Relaxed structures from a DFT study of Sn on N's site at the prismatic stacking fault on (11-20) in AlN (P63mc)

They can include metastable forms and reference structures, such as a clean host or a free molecule. Learned potentials proposed many of the starting structures, and made any amorphous part.

A guest at one site (Al120N119Sn, charge -1), relaxed in r2SCAN:
240
Lattice="9.9579 0 0 0 10.7633 0 -2.4895 0 23.4933" pbc="T T T"
Al -0.002 0.908 0.703
N 3.082 0.906 0.693
Al 4.979 0.908 0.713
N 8.059 0.905 0.708
N 0.59 4.502 0.695
Al 2.488 4.503 0.692
N 5.571 4.501 0.702
Al 7.467 4.498 0.707
Al -0.002 6.292 0.708
N 3.08 6.293 0.703
Al 4.979 6.291 0.713
N 8.059 6.289 0.71
N 0.591 9.88 0.704
Al 2.49 9.88 0.706
N 5.57 9.879 0.71
Al 7.468 9.877 0.712
N 0.592 1.818 2.237
Al 2.49 1.82 2.227
N 5.574 1.816 2.248
Al -0.002 3.608 2.248
N 3.083 3.61 2.228
N 0.591 7.198 2.249
Al 2.49 7.202 2.25
Al 7.469 1.813 2.254
Al 4.982 3.608 2.255
N 8.06 3.605 2.253
N 5.572 7.197 2.254
Al 7.47 7.193 2.262
Al 0.001 8.988 2.26
N 3.082 8.99 2.253
Al 4.981 8.987 2.266
N 8.061 8.985 2.259
Al 0 0.921 3.789
N 3.092 0.922 3.751
Al 4.987 0.92 3.802
N 8.062 0.918 3.794
N 0.591 4.516 3.782
Al 2.489 4.527 3.765
N 5.575 4.514 3.793
Al 7.471 4.508 3.808
Al 0.002 6.306 3.807
N 3.082 6.318 3.795
Al 4.984 6.305 3.814
N 8.062 6.3 3.808
N 0.594 9.894 3.8
Al 2.495 9.902 3.802
N 5.576 9.89 3.807
Al 7.474 9.889 3.813
N 0.606 1.824 5.318
Al 2.506 1.84 5.271
N 5.573 1.823 5.339
Al 0.002 3.616 5.342
N 3.083 3.637 5.287
N 0.595 7.212 5.346
Al 2.496 7.248 5.341
Al 7.466 1.819 5.35
Al 4.985 3.621 5.355
N 8.065 3.61 5.351
N 5.579 7.206 5.355
Al 7.474 7.204 5.365
Al 0.009 8.998 5.362
N 3.09 9.027 5.351
Al 4.986 8.998 5.37
N 8.068 8.994 5.357
Al -0.014 0.893 6.85
N 3.102 0.946 6.796
Al 2.485 4.63 6.79
Al 5.014 0.925 6.919
N 8.078 0.896 6.861
N 0.588 4.538 6.863
N 5.589 4.516 6.89
Al 7.472 4.525 6.906
Al 0.001 6.318 6.909
Al 4.988 6.304 6.919
N 8.064 6.321 6.913
N 3.094 6.394 6.876
N 0.616 9.881 6.911
Al 2.516 9.918 6.929
N 5.573 9.88 6.922
Al 7.472 9.887 6.917
Al 2.368 2.009 8.14
N 3.103 3.764 8.239
N 0.492 1.839 8.358
N 5.749 1.818 8.389
Al 7.615 1.838 8.441
Al 0.002 3.638 8.441
Al 4.982 3.558 8.452
N 8.09 3.653 8.453
N 0.616 7.186 8.469
Al 2.514 7.216 8.495
N 5.584 7.194 8.478
Al 7.478 7.213 8.488
Al 0.034 8.97 8.478
N 3.101 9.021 8.501
Al 4.994 8.988 8.505
N 8.101 8.989 8.454
Al 0.176 0.933 10.047
Al 5.445 0.955 10.047
N 8.122 0.962 10.028
N 0.608 4.435 9.987
Al 2.533 4.352 10
N 5.586 4.437 9.979
Al 7.48 4.5 9.993
Al 0.033 6.279 10.002
N 3.099 6.32 10
Al 4.987 6.274 10.002
N 8.086 6.354 10.008
N 0.606 9.793 10.029
N 5.672 9.798 10.02
Al 7.561 9.841 10.016
Al 2.504 9.935 10.048
Sn 3.145 1.759 10.359
N 8.08 4.404 11.806
Al 0.03 4.467 11.799
Al 4.974 4.465 11.8
N 0.601 6.334 11.817
Al 2.505 6.265 11.804
N 5.598 6.326 11.812
Al 7.489 6.264 11.812
N 8.095 9.703 11.815
Al -0.009 9.768 11.829
Al 5.013 9.879 11.817
Al 7.643 0.825 11.894
N 5.783 0.857 11.946
N 3.097 4.495 11.896
N 3.098 9.714 11.876
N 0.45 0.816 11.994
Al 2.318 0.681 12.265
N 0.609 3.567 13.348
N 5.571 3.565 13.338
Al 7.463 3.551 13.33
Al 4.983 7.161 13.335
Al 7.458 8.908 13.346
Al -0.023 1.803 13.447
Al 5.002 1.762 13.356
N 8.079 1.791 13.431
Al 2.511 3.531 13.355
N 3.097 7.115 13.378
N 8.071 7.132 13.362
Al 0.004 7.154 13.353
N 0.615 8.924 13.385
Al 2.505 8.859 13.395
N 5.571 8.943 13.362
N 3.098 1.744 13.576
N 5.572 0.872 14.95
Al 7.458 0.864 14.932
N 3.082 4.443 14.935
Al 0.003 4.464 14.898
Al 4.974 4.461 14.893
N 8.061 4.454 14.901
N 0.594 6.25 14.914
Al 2.495 6.223 14.91
Al 7.466 6.24 14.902
N 5.571 6.253 14.905
Al 0 9.844 14.912
N 3.079 9.823 14.941
Al 4.983 9.847 14.909
N 8.06 9.834 14.902
N 0.6 0.868 14.979
Al 2.496 0.854 15.062
Al 7.469 3.566 16.45
Al 4.98 7.151 16.448
Al -0.008 1.776 16.495
Al 4.984 1.777 16.48
N 8.057 1.773 16.482
N 0.589 3.565 16.464
Al 2.492 3.563 16.475
N 5.572 3.57 16.459
N 3.08 7.143 16.464
Al 0 7.151 16.453
N 8.059 7.152 16.454
N 0.588 8.942 16.472
Al 2.487 8.929 16.477
N 5.571 8.944 16.466
Al 7.469 8.944 16.452
N 3.091 1.78 16.56
N 0.588 0.875 18.041
N 5.572 0.876 18.033
Al 7.466 0.878 18.02
N -1.9 4.471 18.005
Al -0.002 4.471 18.004
N 3.08 4.473 18.023
Al 4.978 4.471 18.002
N 0.589 6.261 18.013
Al 2.489 6.259 18.012
N 5.569 6.262 18.011
Al 7.467 6.263 18.002
N -1.901 9.849 18.008
Al -0.003 9.847 18.012
N 3.078 9.846 18.025
Al 4.979 9.849 18.009
Al 2.486 0.874 18.064
N -1.901 1.788 19.565
Al -0.005 1.787 19.569
N 3.081 1.789 19.592
Al 4.978 1.786 19.567
N 0.589 3.577 19.559
Al 2.489 3.578 19.565
N 5.568 3.578 19.56
Al 7.466 3.58 19.553
N -1.901 7.167 19.553
Al -0.003 7.166 19.553
N 3.079 7.166 19.561
Al 4.978 7.166 19.553
N 0.589 8.955 19.566
Al 2.487 8.954 19.568
N 5.568 8.957 19.565
Al 7.466 8.958 19.556
N 0.589 0.89 21.114
Al 2.487 0.892 21.125
N 5.569 0.891 21.116
Al 7.465 0.893 21.108
N -1.901 4.486 21.099
Al -0.003 4.485 21.099
N 3.079 4.487 21.109
Al 4.977 4.484 21.103
N 0.589 6.275 21.107
Al 2.488 6.276 21.109
N 5.568 6.275 21.108
Al 7.466 6.277 21.103
N -1.901 9.865 21.103
Al -0.003 9.864 21.106
N 3.079 9.864 21.112
Al 4.977 9.863 21.107
N -1.9 1.803 22.648
Al -0.003 1.801 22.648
N 0.59 3.592 22.646
Al 7.466 3.594 22.649
N -1.9 7.183 22.648
Al -0.002 7.183 22.649
N 3.081 1.803 22.66
Al 4.977 1.8 22.656
Al 2.489 3.593 22.656
N 5.568 3.591 22.654
N 3.079 7.182 22.653
Al 4.978 7.181 22.654
N 0.59 8.972 22.655
Al 2.488 8.972 22.661
N 5.569 8.971 22.658
Al 7.466 8.973 22.654

A guest at one site (Al120N119Sn, charge -1), relaxed in r2SCAN:
240
Lattice="9.9579 0 0 0 10.7633 0 -2.4895 0 23.4933" pbc="T T T"
Al -0.004 0.898 0.705
N 3.077 0.897 0.694
Al 4.975 0.898 0.712
N 8.056 0.896 0.701
N 0.587 4.491 0.687
Al 2.485 4.491 0.678
N 5.568 4.49 0.699
Al 7.463 4.488 0.703
Al -0.005 6.281 0.702
N 3.077 6.281 0.687
Al 4.976 6.281 0.71
N 8.055 6.279 0.704
N 0.587 9.871 0.702
Al 2.486 9.873 0.7
N 5.567 9.871 0.708
Al 7.465 9.868 0.712
N 0.589 1.796 2.246
Al 2.49 1.797 2.249
Al -0.007 3.585 2.234
N 3.086 3.581 2.193
N 8.056 3.584 2.237
N 0.587 7.179 2.243
Al 2.486 7.185 2.234
N 3.078 8.975 2.237
N 5.569 1.792 2.257
Al 7.466 1.792 2.257
Al 4.98 3.584 2.252
N 5.57 7.179 2.252
Al 7.466 7.174 2.262
Al -0.003 8.97 2.255
Al 4.978 8.971 2.262
N 8.057 8.966 2.253
Al 2.497 4.484 3.72
Al 0.004 0.894 3.804
N 3.08 0.906 3.789
Al 4.974 0.897 3.819
N 8.061 0.891 3.795
N 0.598 4.482 3.763
N 5.569 4.478 3.792
Al 7.46 4.476 3.797
Al -0.003 6.269 3.797
N 3.082 6.275 3.756
Al 4.983 6.27 3.806
N 8.058 6.269 3.805
N 0.59 9.867 3.797
Al 2.491 9.885 3.789
N 5.572 9.867 3.805
Al 7.467 9.865 3.809
N 3.086 3.601 5.237
Al -0.008 3.556 5.3
N 8.082 3.551 5.302
N 0.595 7.176 5.328
Al 2.495 7.212 5.285
Al -0.007 8.955 5.346
N 3.095 8.964 5.292
N 8.056 8.963 5.35
N 0.611 1.774 5.355
Al 2.515 1.793 5.38
N 5.558 1.782 5.375
Al 7.459 1.78 5.356
Al 4.997 3.593 5.387
N 5.574 7.163 5.351
Al 7.462 7.173 5.363
Al 4.987 8.953 5.36
Al 2.355 4.641 6.64
N 0.468 4.514 6.817
N 5.774 4.502 6.837
N 3.085 6.369 6.811
Al -0.008 0.826 6.871
N 3.088 0.754 6.852
Al 4.994 0.872 6.947
N 8.083 0.86 6.865
Al 7.635 4.51 6.865
Al 4.993 6.219 6.91
Al -0.012 6.313 6.903
N 8.079 6.338 6.926
N 0.6 9.802 6.908
Al 2.503 9.762 6.877
N 5.572 9.822 6.922
Al 7.462 9.851 6.917
N 3.086 8.909 8.449
Al 2.364 1.417 8.462
N 0.487 1.644 8.474
N 5.774 1.666 8.48
Al 7.634 1.736 8.48
Al 0.191 3.55 8.483
Al 5.576 3.556 8.496
N 8.106 3.582 8.474
N 0.611 7.136 8.475
Al 2.509 7.119 8.476
N 5.565 7.125 8.476
Al 7.458 7.194 8.497
Al 0.011 8.918 8.485
Al 4.975 8.909 8.484
N 8.072 8.976 8.477
Sn 3.214 3.59 8.559
N 3.098 0.704 9.989
Al 0.004 0.809 10.042
Al 4.995 0.858 9.971
Al 4.975 6.247 10.018
N 5.588 9.744 10.027
Al 7.477 9.832 10.027
N 8.1 0.908 10.052
N 0.414 4.48 10.109
N 5.807 4.466 10.106
Al 7.68 4.526 10.068
Al -0.004 6.356 10.059
N 8.086 6.428 10.06
N 0.603 9.706 10.054
Al 2.517 9.673 10.065
N 3.067 6.525 10.155
Al 2.291 4.683 10.349
Al 2.513 0.834 11.789
N 0.617 0.922 11.83
N 5.566 0.946 11.807
Al 7.467 0.876 11.822
Al 5.016 4.524 11.84
Al 7.435 6.319 11.841
Al 4.987 9.846 11.824
N 8.069 9.786 11.848
N 8.08 4.504 11.921
Al -0.029 4.573 11.923
N 0.636 6.403 11.872
N 5.555 6.392 11.854
Al 2.548 6.457 11.948
N 3.095 9.741 11.888
Al 0.007 9.834 11.851
N 3.108 4.614 12.017
Al 0.009 1.819 13.327
N 3.079 1.799 13.322
Al 4.974 1.821 13.322
N 8.067 1.794 13.342
N 0.601 3.604 13.384
Al 2.494 3.599 13.394
N 5.574 3.6 13.37
Al 7.463 3.579 13.369
Al -0.009 7.219 13.388
Al 4.987 7.228 13.39
N 8.061 7.185 13.386
N 0.594 8.992 13.404
Al 2.485 8.985 13.431
N 5.587 9.003 13.384
Al 7.467 8.961 13.372
N 3.108 7.244 13.497
N 0.588 0.925 14.906
Al 2.486 0.922 14.899
N 5.566 0.927 14.9
Al 7.464 0.907 14.898
Al -0.006 4.497 14.93
Al 4.973 4.502 14.916
N 8.057 4.483 14.931
N 0.586 6.289 14.933
N 5.573 6.29 14.931
Al 7.467 6.274 14.92
Al -0.009 9.901 14.927
Al 4.978 9.901 14.917
N 8.056 9.882 14.924
N 3.079 4.487 14.965
Al 2.486 6.275 14.96
N 3.082 9.907 14.954
Al -0.005 1.809 16.455
N 3.076 1.809 16.462
Al 4.976 1.811 16.451
N 8.054 1.803 16.457
N 0.587 3.597 16.476
Al 2.484 3.595 16.486
N 5.568 3.599 16.469
Al 7.462 3.594 16.467
Al -0.005 7.192 16.47
N 3.077 7.193 16.497
Al 4.975 7.19 16.469
N 8.056 7.188 16.469
N 0.588 8.984 16.47
Al 2.488 8.986 16.478
N 5.565 8.984 16.465
Al 7.463 8.98 16.462
N 0.586 0.906 18.007
Al 2.485 0.907 18.006
N 5.564 0.907 18.005
Al 7.462 0.905 18.002
N -1.904 4.496 18.015
Al -0.007 4.497 18.013
N 3.076 4.498 18.03
Al 4.974 4.497 18.012
N 0.585 6.287 18.018
Al 2.484 6.288 18.028
N 5.566 6.288 18.018
Al 7.463 6.288 18.011
N -1.904 9.878 18.014
Al -0.006 9.879 18.012
N 3.077 9.882 18.026
Al 4.974 9.879 18.011
N -1.905 1.803 19.553
Al -0.006 1.803 19.553
N 3.075 1.804 19.558
Al 4.973 1.803 19.554
N 0.586 3.592 19.555
Al 2.483 3.594 19.565
N 5.565 3.593 19.558
Al 7.461 3.594 19.556
N -1.904 7.187 19.559
Al -0.007 7.187 19.559
N 3.076 7.189 19.571
Al 4.973 7.186 19.562
N 0.585 8.977 19.558
Al 2.484 8.979 19.565
N 5.565 8.977 19.559
Al 7.462 8.978 19.557
N 0.586 0.901 21.098
Al 2.484 0.903 21.106
N 5.564 0.901 21.101
Al 7.462 0.903 21.101
N -1.904 4.494 21.099
Al -0.007 4.493 21.097
N 3.076 4.494 21.108
Al 4.973 4.492 21.104
N 0.585 6.283 21.101
Al 2.484 6.285 21.112
N 5.565 6.283 21.107
Al 7.462 6.285 21.104
N -1.904 9.876 21.104
Al -0.006 9.875 21.104
N 3.076 9.876 21.11
Al 4.973 9.874 21.107
N -1.903 1.8 22.647
Al -0.004 1.799 22.648
N 0.588 3.588 22.631
N 5.565 3.589 22.645
Al 7.461 3.591 22.644
N -1.904 7.184 22.647
Al -0.006 7.184 22.645
N 0.586 8.973 22.644
N 3.076 1.8 22.652
Al 4.974 1.798 22.653
Al 2.485 3.591 22.653
N 3.076 7.184 22.654
Al 4.974 7.181 22.656
Al 2.485 8.974 22.657
N 5.565 8.972 22.651
Al 7.462 8.974 22.652

A guest at one site (Al120N119Sn, charge -1), relaxed in r2SCAN:
240
Lattice="9.9579 0 0 0 10.7633 0 -2.4895 0 23.4933" pbc="T T T"
N 3.091 0.897 0.626
Al -0.004 0.901 0.676
Al 4.985 0.901 0.695
N 8.059 0.899 0.681
N 0.591 4.496 0.684
Al 2.49 4.503 0.674
N 5.573 4.495 0.692
Al 7.47 4.489 0.704
Al 0.001 6.286 0.699
N 3.082 6.293 0.684
Al 4.982 6.288 0.707
N 8.061 6.282 0.698
N 0.593 9.875 0.691
Al 2.495 9.877 0.696
N 5.573 9.871 0.702
Al 7.47 9.871 0.703
Al 2.499 1.804 2.146
N 0.6 1.801 2.203
N 5.575 1.798 2.235
Al 7.464 1.793 2.242
Al 0.001 3.589 2.239
N 3.085 3.597 2.198
Al 4.987 3.589 2.249
N 8.062 3.587 2.247
N 0.593 7.187 2.24
Al 2.495 7.207 2.236
N 5.576 7.188 2.249
N 3.083 8.99 2.241
N 8.064 8.973 2.243
Al 7.471 7.184 2.254
Al 0.009 8.978 2.252
Al 4.976 8.981 2.267
Al -0.008 0.878 3.743
N 3.091 0.925 3.652
N 8.083 0.869 3.749
Al 2.499 4.542 3.724
N 3.1 6.29 3.741
Al 4.999 0.918 3.833
N 0.6 4.502 3.767
N 5.578 4.487 3.792
Al 7.466 4.492 3.804
Al -0.004 6.279 3.789
Al 4.992 6.278 3.806
N 8.06 6.283 3.795
N 0.616 9.861 3.804
Al 2.521 9.882 3.837
N 5.559 9.868 3.822
Al 7.461 9.862 3.805
Al 2.356 1.978 5.038
N 5.778 1.832 5.288
Al 7.646 1.823 5.322
N 0.47 1.851 5.252
Al -0.006 3.648 5.348
N 3.09 3.706 5.254
Al 2.507 7.078 5.332
N 3.092 8.83 5.318
Al -0.004 8.916 5.322
N 8.086 8.938 5.314
Al 5 3.554 5.359
N 8.084 3.657 5.367
N 0.604 7.126 5.353
N 5.576 7.148 5.371
Al 7.468 7.165 5.366
Al 5.001 8.966 5.404
Al 0.239 0.888 6.929
Al 5.541 0.882 6.928
N 8.125 0.907 6.931
Al 2.517 4.434 6.924
N 0.613 4.466 6.929
N 5.561 4.454 6.931
Al 7.46 4.505 6.928
Al 4.978 6.25 6.93
Al 0.015 6.26 6.929
N 3.08 6.25 6.934
N 8.069 6.297 6.934
Al 2.359 9.502 6.922
N 0.471 9.722 6.931
N 5.781 9.758 6.931
Al 7.651 9.816 6.929
Sn 3.167 0.927 6.954
Al 7.635 1.843 8.54
Al 4.999 3.538 8.507
Al -0.009 3.631 8.511
N 8.088 3.662 8.495
N 0.612 7.125 8.508
Al 2.508 7.111 8.535
N 5.583 7.146 8.492
Al 7.468 7.187 8.502
Al -0.001 8.902 8.545
N 3.101 8.85 8.536
N 8.094 8.947 8.548
Al 5.001 8.951 8.462
N 5.779 1.829 8.574
N 0.486 1.851 8.61
N 3.103 3.727 8.596
Al 2.355 2.03 8.85
Al 5.018 0.928 10.013
N 5.584 4.432 10.037
Al 7.468 4.498 10.028
Al 0.004 6.277 10.042
Al 4.998 6.283 10.031
N 8.071 6.346 10.038
N 0.634 9.808 10.027
N 5.562 9.811 10.011
Al 2.536 9.915 9.98
Al 7.463 9.864 10.027
Al -0.01 0.874 10.077
N 8.089 0.932 10.071
N 0.617 4.444 10.051
Al 2.51 4.573 10.088
N 3.109 6.371 10.097
N 3.12 1.056 10.199
N 5.602 0.942 11.847
Al 7.485 0.869 11.847
N 8.077 4.422 11.836
Al 0.012 4.491 11.84
Al 4.99 4.496 11.832
N 5.591 6.346 11.843
Al 7.481 6.277 11.834
Al 0.022 9.839 11.831
N 3.091 9.781 11.833
N 8.079 9.773 11.833
Al 4.982 9.872 11.816
N 0.601 0.925 11.875
Al 2.495 0.858 11.915
N 3.095 4.449 11.88
N 0.603 6.349 11.851
Al 2.502 6.304 11.872
Al 4.987 1.81 13.347
Al 7.47 3.561 13.344
Al 7.467 8.94 13.349
Al -0.001 1.809 13.363
N 3.095 1.788 13.404
N 8.07 1.782 13.366
N 0.6 3.589 13.363
Al 2.493 3.564 13.367
N 5.58 3.593 13.358
Al -0.002 7.196 13.363
N 3.097 7.175 13.392
Al 4.986 7.201 13.354
N 8.068 7.162 13.368
Al 2.496 8.946 13.355
N 0.605 8.967 13.371
N 5.578 8.979 13.356
N 0.592 0.9 14.918
Al 2.489 0.887 14.93
N 5.573 0.902 14.911
Al 7.467 0.884 14.906
Al -0.001 4.491 14.905
N 3.081 4.479 14.92
Al 4.978 4.493 14.903
N 8.06 4.474 14.903
N 0.592 6.28 14.913
Al 2.49 6.266 14.919
N 5.571 6.283 14.909
Al 7.467 6.263 14.906
Al 0 9.875 14.905
N 3.082 9.862 14.912
Al 4.979 9.878 14.9
N 8.06 9.858 14.904
Al 7.468 3.584 16.448
Al 7.468 8.966 16.449
Al -0.002 1.797 16.453
N 3.082 1.796 16.468
Al 4.98 1.797 16.452
N 8.059 1.793 16.452
N 0.591 3.588 16.453
Al 2.49 3.585 16.459
N 5.57 3.589 16.452
Al -0.001 7.178 16.453
N 3.081 7.176 16.462
Al 4.979 7.179 16.452
N 8.059 7.174 16.452
N 0.591 8.969 16.453
Al 2.49 8.966 16.454
N 5.569 8.971 16.451
N 0.591 0.896 17.997
Al 2.489 0.896 18.006
N 5.57 0.897 18
Al 7.466 0.896 17.996
N -1.9 4.488 17.996
Al -0.002 4.489 17.996
N 3.08 4.489 18.005
Al 4.978 4.489 17.999
N 0.59 6.279 18.001
Al 2.489 6.28 18.005
N 5.569 6.28 18.002
Al 7.467 6.279 17.999
N -1.9 9.868 17.998
Al -0.001 9.869 17.997
N 3.08 9.869 18.003
Al 4.978 9.869 17.998
N -1.9 1.8 19.538
Al -0.002 1.799 19.536
N 3.081 1.8 19.548
Al 4.978 1.798 19.545
N 0.59 3.59 19.54
Al 2.489 3.59 19.55
N 5.569 3.589 19.546
Al 7.466 3.591 19.543
N -1.9 7.181 19.544
Al -0.001 7.181 19.545
Al 4.978 7.18 19.549
N 0.59 8.97 19.544
N 5.569 8.971 19.546
Al 7.467 8.971 19.546
N 3.08 7.181 19.55
Al 2.489 8.971 19.551
N 0.592 0.898 21.07
Al 2.49 0.9 21.095
N 5.569 0.898 21.088
Al 7.465 0.9 21.085
N -1.9 4.493 21.086
Al -0.001 4.494 21.084
N 3.081 4.493 21.092
Al 4.978 4.49 21.096
N 0.591 6.283 21.088
Al 2.49 6.284 21.1
N 5.569 6.281 21.095
Al 7.467 6.284 21.095
N -1.899 9.873 21.09
Al 0 9.872 21.092
N 3.08 9.872 21.096
Al 4.978 9.87 21.097
N -1.899 1.804 22.621
Al -0.001 1.804 22.607
N 3.083 1.803 22.633
Al 4.978 1.8 22.638
N 0.592 3.595 22.622
Al 2.491 3.594 22.644
N 5.57 3.592 22.64
Al 7.467 3.595 22.637
N -1.899 7.184 22.637
Al 0 7.186 22.637
N 3.082 7.183 22.643
Al 4.979 7.18 22.648
N 0.591 8.973 22.634
N 5.57 8.972 22.64
Al 7.468 8.974 22.643
Al 2.49 8.974 22.651

A guest at one site (Al120N119Sn, charge -1), relaxed in r2SCAN:
240
Lattice="9.9579 0 0 0 10.7633 0 -2.4895 0 23.4933" pbc="T T T"
N 0.599 4.485 0.65
Al 2.498 4.487 0.592
N 3.084 6.279 0.643
Al 0.009 0.898 0.697
N 3.082 0.909 0.686
Al 4.975 0.901 0.712
N 8.064 0.893 0.688
N 5.574 4.481 0.681
Al 7.464 4.477 0.689
Al 0 6.272 0.685
Al 4.987 6.273 0.694
N 8.062 6.27 0.692
N 0.593 9.87 0.686
Al 2.495 9.889 0.681
N 5.575 9.871 0.695
Al 7.47 9.867 0.699
N 3.09 3.604 2.097
N 8.083 3.55 2.195
Al -0.008 3.559 2.189
N 0.6 7.182 2.215
Al 2.499 7.22 2.171
N 5.578 7.169 2.239
Al 7.465 7.173 2.25
Al -0.004 8.96 2.234
N 3.099 8.968 2.185
N 8.059 8.963 2.239
N 0.616 1.779 2.25
Al 2.52 1.797 2.284
N 5.558 1.786 2.269
Al 7.46 1.779 2.251
Al 4.999 3.6 2.278
Al 4.991 8.959 2.25
Al 2.355 4.654 3.485
N 0.469 4.53 3.7
N 5.78 4.514 3.731
N 3.09 6.379 3.7
N 3.09 0.74 3.761
Al -0.004 0.833 3.768
Al 4.999 0.883 3.849
N 8.085 0.853 3.758
Al 7.647 4.502 3.767
Al 5 6.234 3.804
Al -0.006 6.328 3.795
N 8.084 6.336 3.811
N 0.603 9.806 3.798
Al 2.506 9.75 3.777
N 5.575 9.828 3.815
Al 7.467 9.843 3.811
Al 2.36 1.4 5.375
N 0.472 1.642 5.377
N 5.778 1.677 5.377
Al 7.647 1.722 5.376
Al 0.233 3.571 5.378
Sn 3.178 3.586 5.387
Al 5.554 3.571 5.378
N 8.118 3.579 5.378
N 0.615 7.146 5.377
Al 2.52 7.097 5.378
N 5.56 7.134 5.378
Al 7.462 7.175 5.377
Al 0.015 8.941 5.376
N 3.081 8.914 5.376
Al 4.98 8.932 5.377
N 8.068 8.97 5.377
Al 4.998 0.872 6.901
Al 4.997 6.224 6.948
N 8.083 6.344 6.943
N 5.575 9.819 6.94
Al 7.465 9.85 6.94
N 3.091 0.741 6.987
Al -0.006 0.821 6.98
N 8.085 0.858 6.993
N 5.781 4.508 7.025
Al 7.646 4.512 6.986
Al -0.009 6.321 6.954
N 0.603 9.795 6.956
Al 2.505 9.755 6.972
N 0.466 4.524 7.057
N 3.089 6.391 7.056
Al 2.35 4.671 7.278
N 0.623 1.769 8.494
Al 2.521 1.817 8.464
N 5.566 1.779 8.478
Al 7.46 1.8 8.502
Al 5.001 3.58 8.482
N 0.608 7.17 8.537
N 5.585 7.158 8.515
Al 7.465 7.192 8.509
Al -0.005 8.935 8.523
Al 4.992 8.937 8.509
N 8.067 8.97 8.512
Al -0.01 3.534 8.568
N 8.089 3.558 8.557
Al 2.499 7.239 8.592
N 3.108 8.975 8.565
N 3.102 3.609 8.655
Al 0.017 0.896 10.02
Al 4.98 0.901 10.008
N 3.09 0.971 10.028
N 8.075 0.957 10.03
N 5.582 4.411 10.049
Al 7.468 4.475 10.037
Al 0.009 6.258 10.034
Al 4.99 6.266 10.029
N 8.075 6.328 10.028
N 0.602 9.809 10.033
N 5.587 9.812 10.027
Al 2.5 9.899 10.033
Al 7.478 9.873 10.022
N 0.61 4.402 10.078
Al 2.504 4.466 10.14
N 3.092 6.337 10.082
Al 2.501 0.914 11.824
Al 7.475 0.899 11.82
N 0.604 0.969 11.829
N 5.58 0.971 11.823
N 8.068 4.429 11.845
Al 4.995 4.497 11.843
N 0.6 6.346 11.844
N 5.588 6.348 11.837
Al 7.478 6.278 11.825
N 3.092 9.823 11.839
N 8.072 9.808 11.831
Al 0.008 9.879 11.826
Al 4.987 9.882 11.82
Al -0.001 4.495 11.854
N 3.104 4.453 11.907
Al 2.496 6.295 11.862
Al -0.001 1.82 13.343
Al 4.98 1.822 13.341
Al -0.003 7.209 13.347
Al 4.981 7.209 13.345
Al 2.49 8.965 13.348
N 5.577 8.988 13.35
Al 7.467 8.954 13.341
N 3.088 1.795 13.36
N 8.066 1.789 13.351
N 0.597 3.597 13.369
Al 2.487 3.571 13.38
N 5.581 3.598 13.366
Al 7.467 3.568 13.351
N 3.091 7.191 13.374
N 8.065 7.176 13.353
N 0.598 8.987 13.353
N 0.589 0.908 14.897
Al 2.487 0.894 14.901
N 5.568 0.909 14.897
Al 7.465 0.891 14.895
Al -0.005 4.503 14.903
N 3.08 4.49 14.921
Al 4.976 4.502 14.903
N 8.058 4.486 14.901
N 0.589 6.292 14.899
Al 2.487 6.279 14.908
N 5.568 6.292 14.899
Al 7.464 6.275 14.896
Al -0.004 9.884 14.896
N 3.079 9.871 14.904
Al 4.976 9.884 14.896
N 8.057 9.866 14.896
Al -0.002 1.802 16.442
N 3.078 1.8 16.447
Al 4.977 1.802 16.444
N 8.057 1.798 16.441
N 0.589 3.593 16.442
N 5.568 3.593 16.446
Al 7.465 3.59 16.443
Al -0.003 7.187 16.442
Al 4.977 7.186 16.445
N 8.057 7.182 16.441
N 0.589 8.977 16.441
Al 2.488 8.975 16.447
N 5.568 8.977 16.443
Al 7.466 8.973 16.442
Al 2.487 3.591 16.455
N 3.079 7.185 16.451
N 0.589 0.901 17.988
Al 2.487 0.901 17.996
N 5.568 0.901 17.991
Al 7.466 0.9 17.99
N -1.901 4.492 17.986
Al -0.003 4.493 17.983
N 3.08 4.493 17.997
Al 4.977 4.492 17.993
N 0.589 6.284 17.985
Al 2.488 6.284 17.995
N 5.568 6.283 17.992
Al 7.465 6.283 17.989
N -1.901 9.873 17.989
Al -0.002 9.874 17.989
N 3.079 9.874 17.994
Al 4.977 9.873 17.993
N -1.9 1.799 19.536
Al -0.001 1.799 19.537
N 3.079 1.799 19.542
Al 4.977 1.798 19.543
N 0.591 3.589 19.516
Al 2.489 3.591 19.541
N 5.568 3.589 19.534
Al 7.464 3.59 19.532
N -1.901 7.184 19.532
Al -0.002 7.185 19.531
N 3.08 7.184 19.539
Al 4.977 7.182 19.542
N 0.59 8.974 19.532
Al 2.489 8.974 19.544
N 5.568 8.973 19.538
Al 7.466 8.974 19.539
N 0.591 0.898 21.079
Al 2.489 0.899 21.096
N 5.57 0.896 21.085
Al 7.468 0.899 21.088
N -1.9 4.492 21.068
Al -0.001 4.492 21.053
N 3.083 4.492 21.081
Al 4.977 4.489 21.085
N 0.591 6.283 21.067
Al 2.49 6.282 21.09
N 5.569 6.28 21.085
Al 7.466 6.283 21.083
N -1.9 9.872 21.083
Al 0 9.874 21.082
N 3.081 9.871 21.088
Al 4.978 9.869 21.093
N -1.897 1.797 22.63
Al 0.004 1.799 22.635
N 3.082 1.794 22.641
Al 4.98 1.793 22.642
N 0.6 3.582 22.565
Al 2.495 3.587 22.634
N 5.569 3.585 22.62
Al 7.464 3.587 22.615
N -1.899 7.181 22.624
Al 0 7.189 22.613
N 3.083 7.181 22.632
Al 4.98 7.175 22.643
N 0.592 8.978 22.621
Al 2.492 8.974 22.645
N 5.571 8.968 22.635
Al 7.469 8.972 22.637
